Relaxed structures: amorphous Hf54Al36Y10 oxide

A learned potential made each cell by melting and quenching, and DFT then relaxed it at 0 K.

A cell of the glass, with its volume free (Al13Hf20O64Y3), relaxed in r2SCAN+rVV10:
100
Lattice="10.4115 0 0 0 10.4115 0 0 0 10.4115" pbc="T T T"
Al 8.186 5.297 0.006
O 0.923 3.551 0.379
O 2.009 6.365 0.603
Hf 2.069 1.92 0.689
O 9.764 5.515 0.739
O 7.566 7.416 0.682
Hf 10.224 9.881 0.662
Hf 2.582 8.441 0.823
Hf 5.392 0.051 0.983
Al 6.566 3.36 1.033
O 9.958 1.5 1.085
O 3.393 3.918 1.131
O 6.894 5.13 1.203
Al 5.929 6.693 1.232
O 4.781 8.289 1.248
O 6.927 1.594 1.303
O 4.031 1.421 1.408
O 8.408 9.854 1.702
O 1.78 10.209 1.731
O 10.344 8.226 1.85
Al 8.505 8.066 2.195
Hf 2.72 5.512 2.267
Al 9.628 5.025 2.445
Hf 8.557 1.357 2.539
O 5.614 3.374 2.541
O 4.732 6.046 2.487
Al 3.924 2.719 2.671
O 1.99 2.328 2.77
O 2.683 7.606 2.785
O 6.719 7.645 2.857
O 5.486 10.056 2.946
O 9.062 3.393 2.963
O 0.892 5.172 3.173
O 8.895 6.39 3.284
Hf 4.76 8.192 3.399
Al 5.375 4.703 3.657
Hf 1.998 0.512 3.841
O 10.293 0.853 3.751
O 3.615 4.225 3.89
Y 0.628 7.395 4.028
O 8.99 8.673 4.031
O 3.964 1.704 4.167
O 7.717 1.008 4.432
Y 0.485 3.208 4.51
O 3.533 9.598 4.527
O 5.895 5.981 4.719
Hf 7.555 7.361 4.736
Y 5.518 0.478 5.108
O 5.874 8.557 5.114
O 1.059 9.399 5.057
O 6.003 3.531 5.176
Hf 9.391 10.05 5.436
O 2.646 7.09 5.478
O 1.843 1.722 5.588
Hf 3.505 3.071 5.747
O 9.309 4.037 5.733
Hf 7.864 2.63 5.764
O 1.85 4.214 6.072
O 0.187 6.422 6.081
O 9.67 1.544 6.19
O 7.814 6.184 6.308
Hf 2.881 8.908 6.328
O 7.901 8.875 6.39
Hf 6.058 5.134 6.591
O 4.448 1.768 6.848
O 7.018 1.294 6.964
Al 6.213 8.586 6.971
O 4.741 9.626 7.031
Hf 1.974 5.962 7.053
O 5.432 6.945 7.169
O 4.27 4.467 7.321
Hf 9.318 5.334 7.327
O 10.356 9.598 7.323
O 7.415 3.819 7.502
O 2.338 0.017 7.567
Hf 0.583 1.056 7.681
O 3.065 7.616 8.034
Hf 4.065 0.655 8.488
O 0.344 6.598 8.511
Al 0.121 8.35 8.605
O 10.13 4.113 8.741
Al 4.714 7.377 8.724
O 9.149 1.593 8.817
Hf 7.201 2.126 8.799
O 6.221 8.46 8.838
O 2.259 4.998 8.857
O 8.071 6.181 8.89
O 3.211 2.318 9.337
O 5.9 0.698 9.429
Al 7.738 7.861 9.44
Hf 3.977 4.243 9.526
O 9.122 8.9 9.509
O 0.974 1.004 9.65
O 5.772 3.346 9.81
Al 0.812 5.246 9.94
O 1.198 8.82 9.876
Al 9.863 2.747 10.043
O 4.899 6.172 9.996
O 3.721 9.828 10.126
O 8.204 3.45 10.369

A cell of the glass, with its volume free (Al12Hf19O62Y4), relaxed in r2SCAN+rVV10:
97
Lattice="10.4793 0 0 0 10.4793 0 0 0 10.4793" pbc="T T T"
O 5.906 1.985 0.134
O 8.607 10.328 0.303
Y 1.678 1.419 0.643
Hf 9.538 6.014 0.652
Hf 2.096 4.848 0.81
O 3.704 6.358 0.796
Y 7.176 8.515 0.754
Hf 4.895 0.363 0.86
Y 6.992 3.779 0.943
O 4.374 8.951 1.043
Hf 2.559 8.232 1.058
O 0.946 6.615 1.478
Al 8.64 0.711 1.819
O 6.621 10.356 1.905
O 8.92 4.707 2.014
O 8.946 7.579 2.035
O 0.823 9.161 2.043
O 3.529 1.128 2.075
O 1.093 3.547 2.118
O 10.385 1.271 2.156
O 7.973 2.233 2.387
O 6.451 7.2 2.439
Hf 4.665 6.262 2.685
O 5.844 4.562 2.755
O 3.003 5.036 2.766
Al 0.153 7.672 2.86
O 3.14 7.716 2.967
Hf 9.692 3.106 3.139
O 8.747 10.239 3.33
Al 7.927 7.224 3.555
Al 1.918 4.065 3.722
O 5.735 1.89 3.77
Hf 6.743 0.108 3.934
Al 3.834 1.218 3.924
Hf 0.285 10.468 3.866
Al 6.399 3.526 4.117
O 4.82 9.924 4.144
O 2.322 0.137 4.177
O 9.635 6.85 4.195
O 2.877 2.758 4.319
O 1.009 8.429 4.342
O 0.305 4.394 4.426
O 8.171 3.706 4.547
O 7.299 8.61 4.63
Hf 3.157 8.841 4.604
O 10.379 1.77 4.828
O 4.764 6.975 4.841
O 7.317 6.152 5.004
O 5.273 4.028 5.419
Hf 9.195 5.268 5.468
Al 6.322 7.499 5.614
O 4.277 1.429 5.753
Al 3.764 3.082 5.829
O 2.891 4.933 5.76
O 9.887 9.919 5.82
Al 4.542 5.544 5.894
O 7.043 0.271 6.006
Hf 0.43 7.98 6.27
O 2.537 8.378 6.445
Al 8.179 9.351 6.511
O 0.507 5.993 6.635
Al 5.483 0.736 6.733
O 8.946 7.671 6.719
Hf 10.418 1.291 6.866
O 1.766 0.666 7.111
O 6.595 8.339 7.16
O 8.606 4.853 7.361
O 5.23 6.096 7.374
O 4.57 9.909 7.439
O 0.493 3.258 7.534
Hf 1.81 4.722 7.491
O 3.433 3.329 7.585
O 8.687 2.078 7.712
O 5.923 1.814 8.049
O 0.71 8.759 8.092
Hf 2.627 9.726 8.202
O 8.675 10.024 8.163
Y 7.808 6.662 8.296
Al 5.44 8.801 8.548
Hf 9.348 3.662 8.829
O 3.79 8.129 9.022
Hf 7.547 1.066 9.141
O 2.529 5.6 9.117
Hf 4.437 2.682 9.25
Hf 4.484 6.19 9.274
O 0.225 1.035 9.393
O 6.154 7.36 9.62
Hf 10.155 9.578 9.613
O 3.582 0.807 9.703
O 6.208 9.962 9.656
O 5.296 4.437 9.883
O 8.149 5.135 9.932
O 9.079 7.681 9.905
O 0.282 4.687 10.097
O 8.408 2.54 10.204
O 1.739 9.54 10.204
O 2.818 3.202 10.464

A cell of the glass, with its volume free (Al14Hf19O65Y4), relaxed in r2SCAN+rVV10:
102
Lattice="10.7031 0 0 0 10.7031 0 0 0 10.7031" pbc="T T T"
Al 9.874 3.704 0.022
O 3.303 4.038 0.119
O 5.67 5.663 0.063
Y 7.869 6.217 0.098
Hf 6.849 1.503 0.281
O 9.681 7.512 0.267
Al 3.715 0.113 0.395
O 6.693 8.295 0.402
Hf 4.669 7.406 0.456
O 3.367 9.109 0.549
Y 10.363 9.626 0.542
O 2.281 1.084 0.583
O 0.984 6.035 0.813
O 0.777 3.412 0.949
O 5.195 0.546 1.266
O 9.012 4.717 1.365
O 8.006 10.418 1.543
O 10.349 0.639 1.717
Hf 2.251 4.813 1.797
O 0.72 8.427 2.126
O 7.371 2.108 2.174
Hf 10.336 6.763 2.221
O 3.606 6.226 2.342
O 5.092 8.121 2.338
O 8.248 7.304 2.361
Hf 6.96 8.907 2.38
Al 8.867 1.05 2.6
Y 1.107 1.69 2.799
Y 2.694 8.725 2.922
O 3.122 0.122 2.979
Al 4.791 0.605 3.009
Hf 8.09 3.878 2.979
O 2.747 3.286 3.091
O 6.467 5.245 3.067
O 9.678 2.616 3.199
O 0.87 5.365 3.257
Hf 5.11 6.384 3.871
O 5.963 10.26 3.879
O 5.175 2.001 3.983
O 8.941 5.292 4.134
O 9.894 7.71 4.105
Al 8.285 6.945 4.239
O 8.472 0.415 4.26
O 6.748 7.854 4.293
O 0.47 0.655 4.613
O 4.009 8.067 4.65
Hf 3.645 2.971 4.907
O 7.545 3.245 4.996
Al 1.138 5.14 4.973
Hf 6.869 1.347 5.147
O 4.399 4.853 5.097
O 1.731 6.719 5.375
O 1.646 9.115 5.351
Al 9.688 0.545 5.639
O 1.862 3.687 5.671
Hf 5.551 9.088 5.713
O 2.942 1.148 5.811
Hf 10.684 7.786 5.889
Al 1.445 0.119 6.035
Al 2.88 8.012 6.024
Hf 8.587 4.587 6.129
O 8.504 6.78 6.078
O 10.596 5.064 6.221
O 5.516 6.75 6.278
O 5.667 0.364 6.415
O 10.124 9.68 6.481
O 8.251 1.062 6.688
O 4.879 2.899 6.67
Al 5.246 4.803 6.752
O 0.132 1.428 6.925
O 3.939 9.321 6.924
O 6.926 8.783 7.117
O 6.96 5.005 7.232
Al 7.101 6.905 7.18
Hf 0.668 3.402 7.393
Hf 4.043 1.138 7.473
O 9.291 3.342 7.506
O 2.715 7.304 7.633
O 1.731 10.167 7.763
O 10.546 7.631 7.913
O 2.55 2.432 8.225
Al 0.155 9.425 8.218
O 4.415 4.926 8.361
Hf 9.077 1.498 8.518
Al 2.975 5.87 8.579
O 1.465 4.974 8.666
O 7.619 7.2 8.861
Hf 3.02 8.921 8.938
Hf 6.816 9.038 9.13
O 9.806 10.432 9.19
O 3.979 0.163 9.314
O 4.988 8.335 9.273
O 7.237 0.331 9.367
O 0.107 2.624 9.35
O 9.642 5.17 9.683
Hf 0.34 6.59 9.652
O 1.081 8.725 9.728
Al 4.88 4.295 10.007
O 3.032 6.829 10.043
Hf 1.979 2.624 10.141
O 5.673 2.774 10.087
O 8.552 2.474 10.337

A cell of the glass, with its volume free (Al13Hf20O64Y3), relaxed in r2SCAN+rVV10:
100
Lattice="10.7221 0 0 0 10.7221 0 0 0 10.7221" pbc="T T T"
O 4.428 6.177 0.03
Al 8.241 2.447 0.196
Al 7.641 6.97 0.16
Al 3.886 7.836 0.172
O 1.156 1.551 0.274
Al 9.598 5.189 0.542
O 2.121 7.717 0.505
O 9.632 3.411 0.621
O 2.306 4.463 0.641
Y 7.437 10.136 0.576
Al 4.078 4.606 0.701
Al 5.248 1.824 0.813
Al 1.543 6.043 1.049
O 6.984 2.003 1.416
Hf 0.86 3.127 1.401
Hf 0.23 10.702 1.428
O 8.248 5.85 1.502
O 7.053 8.023 1.551
O 4.31 8.613 1.722
O 2.2 10.237 1.736
O 0.122 5.05 1.917
O 3.918 1.701 1.967
O 0.252 8.728 2.23
Al 2.019 8.434 2.251
O 9.061 10.291 2.308
O 4.37 4.267 2.441
O 6.088 10.54 2.529
O 0.259 1.606 2.646
O 2.005 6.619 2.726
Al 5.817 8.512 2.706
Hf 3.828 10.47 2.939
Al 7.081 1.312 3.293
Al 3.416 2.781 3.326
O 1.736 3.502 3.262
Hf 7.815 6.624 3.27
O 5.688 6.691 3.384
O 8.647 2.112 3.831
O 9.788 6.836 3.778
O 2.573 9.045 3.84
Hf 9.767 8.995 3.796
Hf 0.57 5.404 3.857
O 6.165 2.738 4.018
Hf 5.414 4.705 4.149
O 7.745 8.518 4.105
O 5.083 9.047 4.255
O 3.662 1.116 4.383
O 7.442 5.071 4.416
Hf 10.61 1.994 4.591
O 10.062 4.085 4.802
Y 3.618 7.39 4.764
O 3.895 3.483 4.872
O 10.32 10.691 4.882
O 6.784 0.633 5.064
Hf 8.001 3.354 5.348
O 1.867 5.93 5.268
O 0.16 8.407 5.69
Hf 6.486 9.457 5.666
O 4.612 5.604 5.754
Hf 5.049 1.68 5.854
O 1.284 2.85 5.976
O 9.327 2.102 6.379
O 6.351 3.235 6.489
Hf 2.965 4.429 6.506
Al 10.132 9.82 6.454
O 4.954 10.367 6.649
O 8.364 9.589 6.654
O 3.253 7.406 6.919
Hf 1.18 7.209 7.028
O 6.309 7.839 6.999
O 8.785 4.532 7.128
O 3.826 2.69 7.229
Hf 10.635 3.661 7.208
O 1.157 5.212 7.545
O 10.433 0.013 7.854
O 5.886 1.437 8.093
O 9.875 7.613 8.053
Y 8.248 1.039 8.199
Hf 4.922 6.761 8.21
O 3.838 4.973 8.259
O 6.282 5.162 8.269
Hf 7.914 8.255 8.321
Hf 5.301 3.395 8.457
Al 7.903 4.675 8.613
O 1.554 8.3 8.573
O 2.978 0.478 8.792
O 0.163 2.552 8.751
Hf 4.797 10.47 8.752
O 7.108 9.969 8.943
Hf 1.082 0.785 9.123
O 4.338 8.511 9.33
O 7.596 3.069 9.35
O 6.571 7.304 9.52
Hf 0.111 8.051 9.839
O 8.536 5.635 9.88
O 8.772 8.326 10.341
O 0.341 9.986 10.309
O 8.817 0.889 10.386
O 4.887 3.272 10.529
O 5.376 0.356 10.612
O 0.207 6.188 10.585

A cell of the glass, with its volume free (Al12Hf19O62Y4), relaxed in r2SCAN+rVV10:
97
Lattice="10.5488 0 0 0 10.5488 0 0 0 10.5488" pbc="T T T"
Al 7.915 0.86 0.19
Hf 2.649 0.89 0.487
O 0.905 10.175 0.619
O 7.715 9.566 0.713
O 7.471 2.787 0.753
O 9.288 7.537 0.785
Hf 5.571 9.736 0.776
O 9.736 4.136 0.91
Al 3.516 4.369 0.937
O 5.468 4.577 1.036
O 6.83 6.834 1.074
O 3.932 2.559 1.158
O 3.691 9.954 1.245
O 1.724 4.119 1.267
O 9.159 1.218 1.442
O 1.271 7.589 1.513
Hf 10.332 5.94 1.592
O 3.629 6.033 1.757
Al 5.402 6.223 1.913
Hf 5.799 2.642 2.043
Al 8.971 2.944 1.988
O 1.825 1.385 2.233
O 6.079 0.707 2.361
Hf 0.076 0.336 2.484
Hf 8.021 8.067 2.472
Al 1.532 3.041 2.63
Al 2.351 6.899 2.637
O 5.914 8.703 2.608
O 8.752 6.175 2.882
O 9.764 9.07 2.928
O 10.448 2.595 3.222
O 7.812 3.363 3.269
O 1.013 5.818 3.251
O 5.589 6.03 3.635
Al 5.399 10.13 3.588
O 5.447 2.915 3.897
O 3.158 7.821 3.869
O 2.403 3.647 3.99
O 3.914 0.287 4.195
O 1.009 0.009 4.392
O 9.253 0.616 4.372
Y 7.508 5.362 4.499
O 8.105 8.006 4.624
Al 1.348 4.87 4.701
O 6.583 10.227 4.83
Y 7.278 1.722 4.878
Hf 9.792 9.234 5.025
Hf 2.697 9.501 5.027
Hf 4.312 6.534 5.278
Hf 10.542 1.933 5.391
Y 3.942 2.512 5.356
O 10.518 4.107 5.523
O 2.24 6.059 5.56
O 0.954 8.428 5.818
O 4.6 8.528 5.82
O 4.38 4.597 5.985
O 1.833 2.176 6.137
O 6.244 6.596 6.051
Hf 6.715 8.744 6.211
O 5.84 1.904 6.426
O 8.824 2.201 6.439
O 8.016 4.85 6.63
O 8.614 9.654 6.628
O 2.913 10.219 6.871
Al 9.749 4.775 7.015
O 10.1 6.456 7.144
Hf 1.407 6.947 7.231
O 0.22 0.565 7.303
O 3.633 6.757 7.489
Al 7.008 5.975 7.595
O 5.875 10.062 7.653
O 3.78 2.59 7.817
Hf 2.103 1.225 7.876
Hf 3.753 4.745 7.916
O 1.636 4.88 7.885
O 7.236 7.723 7.94
Al 9.432 10.243 8.065
Al 8.602 2.482 8.154
Y 4.086 8.811 8.246
Hf 5.455 1.358 8.286
O 9.851 3.694 8.464
O 5.667 5.186 8.607
O 6.973 2.905 8.709
O 1.81 8.296 8.782
O 8.7 0.962 9.094
O 3.639 0.406 9.212
O 9.471 8.887 9.175
O 8.022 5.826 9.315
O 1.525 2.103 9.66
Hf 0.987 4.198 9.74
O 3.13 4.551 9.826
Hf 7.711 7.834 9.887
O 5.597 8.379 9.903
Hf 6.905 4.418 10.055
O 0.504 6.11 10.136
O 6.159 0.827 10.232
Hf 0.542 8.309 10.333

A cell of the glass, with its volume free (Al13Hf19O62Y3), relaxed in r2SCAN+rVV10:
97
Lattice="10.4709 0 0 0 10.4709 0 0 0 10.4709" pbc="T T T"
O 0.172 0.66 0.129
O 2.604 2.707 0.126
Al 4.331 2.348 0.172
O 8.769 5.356 0.239
O 8.336 8.171 0.227
O 1.977 8.591 0.248
Al 7.002 9.277 0.301
Y 3.91 9.614 0.468
O 2.795 5.404 0.818
O 0.081 6.928 0.818
Hf 10.21 9.231 0.817
Hf 9.299 1.89 1.195
Hf 4.753 5.663 1.248
O 0.082 3.518 1.444
O 4.076 7.57 1.434
O 6.542 4.356 1.61
Al 9.989 5.305 1.58
O 8.749 10.338 1.694
O 4.923 2.367 1.85
Hf 2.001 7.136 1.817
O 6.249 9.499 1.878
Hf 2.133 3.702 2.049
O 0.847 8.938 2.436
O 2.575 1.712 2.47
O 7.922 2.089 2.644
O 1.034 5.523 2.647
O 6.055 6.664 2.635
O 3.866 10.045 2.675
Al 6.346 2.905 2.891
O 3.905 4.727 2.961
Al 7.218 5.406 2.954
O 8.919 5.427 2.996
Al 4.221 1.295 3.236
Hf 7.397 0.073 3.327
Hf 4.963 8.277 3.321
Hf 1.801 0.022 3.364
O 2.881 7.755 3.625
O 0.204 1.059 3.721
O 5.888 1.415 3.866
O 1.594 3.471 4.088
O 6.451 4.32 4.12
O 6.25 9.304 4.492
O 8.888 9.683 4.451
Y 10.446 4.894 4.613
O 3.21 1.008 4.799
Hf 4.644 5.241 4.82
O 0.215 7.102 4.962
O 5.177 7.18 5.069
Al 1.913 7.618 5.134
O 1.564 9.57 5.131
Al 9.319 8.166 5.32
O 2.75 5.907 5.398
O 8.994 2.156 5.545
O 4.339 3.317 5.503
Hf 10.148 0.535 5.598
O 7.895 7.216 5.661
Hf 2.412 2.839 5.754
Al 6.291 8.296 6.104
O 8.996 4.77 6.407
O 1.083 4.456 6.526
O 1.386 1.341 6.645
Hf 3.014 10.216 6.6
O 9.953 9.154 6.658
O 2.392 8.045 6.798
O 4.812 9.319 6.899
O 4.77 5.228 6.996
Al 7.755 6.015 7.081
O 7.276 9.589 7.094
Hf 8.537 2.815 7.334
O 4.195 1.321 7.386
Hf 2.789 5.571 7.4
Hf 5.064 3.263 7.549
O 6.687 1.907 7.56
O 6.423 7.135 7.573
Al 10.316 5.084 7.733
O 9.553 1.026 7.812
O 2.963 3.545 7.818
O 7.103 4.385 7.955
Hf 5.787 0.168 8.186
O 9.03 6.353 8.291
Hf 8.862 9.735 8.263
O 10.112 3.497 8.525
O 1.092 6.171 8.464
O 2.286 10.115 8.524
Hf 1.762 8.127 8.728
O 3.564 6.998 8.841
Y 1.282 1.934 8.939
Al 5.318 7.194 8.897
O 10.257 8.538 9.267
O 7.477 0.008 9.574
O 5.211 3.511 9.664
O 5.582 8.79 9.69
O 4.78 0.814 9.948
Al 9.311 6.894 9.934
Hf 7.164 4.316 10.037
O 5.927 6.059 10.108
O 8.136 2.61 10.294
